Relaxed surfaces of In5Al7S18 (P1)

Miller indices refer to the conventional cell with roughly a = 6.8 Å, b = 6.8 Å, c = 18.0 Å, alpha = 90.0°, beta = 90.0°, gamma = 120.0°. A slab's termination, or an adsorbate's site, needn't be the most stable one. Unless it was free, the lattice is the bulk crystal's, which may come from another functional.

A (001) slab (7 Al, 5 In and 18 S atoms), relaxed in r2SCAN with the first 10 atoms held:
30
Lattice="6.7329 0 0 3.3502 5.8476 0 0 0 30.0476" pbc="T T F"
S 5.759 5.795 13.135
S 2.516 3.957 13.292
Al 1.294 1.957 13.402
S 5.737 2.015 13.68
Al 4.705 3.999 13.962
S 1.604 1.944 15.901
S 4.583 4.128 16.227
In 5.883 1.94 16.356
S 8.013 5.633 16.662
Al 2.451 0.101 16.842
S 5.789 1.618 7.071
S 2.201 3.731 7.327
S 5.837 5.792 7.738
In 4.578 3.575 7.777
Al 8.142 5.692 7.962
In 2.338 0.042 10.281
S 4.878 0.022 10.327
S 4.565 3.645 10.414
Al 2.417 3.918 10.946
S 7.819 2.11 10.952
S 5.572 5.716 19.141
In 8.121 5.645 19.281
S 2.78 3.528 19.446
S 6.009 2.088 19.452
Al 1.464 1.79 19.96
Al 5.866 1.977 21.833
S 4.755 0.011 22.011
In 2.848 3.877 21.982
S 1.369 1.759 22.24
S 5.011 3.658 22.952

A (001) slab (7 Al, 5 In and 18 S atoms), relaxed in r2SCAN with the first 10 atoms held:
30
Lattice="6.7329 0 0 3.3502 5.8476 0 0 0 30.021" pbc="T T F"
S 8.82 3.867 13.179
S 5.83 1.703 13.307
In 4.572 3.912 13.516
S 2.436 0.226 13.835
Al 7.998 5.756 14.042
S 4.493 3.668 16.169
S 8.221 5.816 16.317
In 2.325 0.011 16.505
S 7.795 2.124 16.922
Al 2.44 3.88 17.024
S 1.989 0.12 7.052
S 5.594 2.167 7.333
S 8.918 3.828 7.719
In 4.282 0.179 7.776
Al 7.694 1.873 7.942
S 1.101 1.695 10.309
In 2.363 3.893 10.256
S 4.372 0.14 10.424
S 4.79 3.922 10.871
Al 5.688 1.858 10.954
S 9.063 4.083 19.315
S 2.298 0.011 19.449
Al 7.85 2.083 19.36
S 5.515 2.064 19.483
Al 4.458 3.986 20.011
Al 2.467 0.115 21.842
S 1.366 2.078 21.899
In 5.645 1.788 22.035
S 4.527 4.131 22.279
S 7.713 5.824 22.923
